Computed properties of AgGaTe2O8 (C2/m)

AgGaTe2O8 was built from AgInSe2O8 (C2/m; itself a constructed crystal) by replacing Se by Te, then replacing In by Ga.

Our DFT code relaxed the cell in r2SCAN, with our DFT code's soft PAW datasets, plane waves to 500 eV, Gaussian smearing of 0.02 eV. A copy was also relaxed with the hybrid HSE06 (our DFT code) and PBEsol (our DFT code).

Computing times, on virtual CPUs of a shared AMD EPYC server
Method | k-points | One run
r2SCAN (our DFT code) | 5×5×4 | 48 s on 1 CPU
r2SCAN (VASP) | 5×5×4 | not given
PBEsol (our DFT code) | 5×5×4 | 34 s on 1 CPU
revTPSS (VASP) | 5×5×4 | not given
HSE06 (our DFT code) | 5×5×4 | 79 s on 2 CPUs
r2SCAN50 (VASP) | 3×3×2 | not given
One run is the wall time to compute the 12-atom cell from scratch, at fixed geometry with those k-points, plus any analysis of its bands, orbitals and charges, which differs between methods. Semilocal runs correct the energies, forces and stresses of r2SCAN50 (VASP) for a coarse k-mesh, and a single run's time leaves them out.

Spin-orbit coupling is left out of the properties listed below, though the crystal holds Te.

Method | Band gap (eV) | Formation energy (eV/atom) | Volume per atom (Å³) | Bulk modulus (GPa)
r2SCAN | 0.59 | −0.956 | 14.25 | n/a
HSE06 | 2.12 | −0.844 | 15.96 | n/a
PBEsol | 0.00 | −0.865 | 14.73 | 36

In r2SCAN the gap is indirect; the valence edge is mainly Ag d and O p. r2SCAN50 typically makes a semiconductor's gap 2.2 eV too wide. The hybrid r2SCAN50 in the program VASP disagrees on the band gap, giving 5.92 eV. r2SCAN+D4 in our DFT code has no result, as its relaxation didn't settle in 14 steps. SCAN+rVV10 in the program VASP has no result, as its relaxation didn't settle in 14 steps.

At 0 K, r2SCAN finds no imaginary vibration at the zone centre, though the machine-learned potential MACE-MPA-0 finds it unstable, with imaginary vibration in a supercell of 48 atoms (down to 29i cm⁻¹).

data_AgGaTe2O8
_symmetry_space_group_name_H-M 'C2/m'
_symmetry_Int_Tables_number 12
_cell_length_a 8.303
_cell_length_b 5.716
_cell_length_c 7.214
_cell_angle_alpha 90
_cell_angle_beta 92.78
_cell_angle_gamma 90
loop_
_atom_site_label
_atom_site_fract_x
_atom_site_fract_y
_atom_site_fract_z
O1 0.2306 0 0.5209
O2 0.7119 0 0.0471
O3 0.0032 0.2401 0.2983
Te1 0.6315 0 0.2736
Ag1 0 0 0
Ga1 0 0 0.5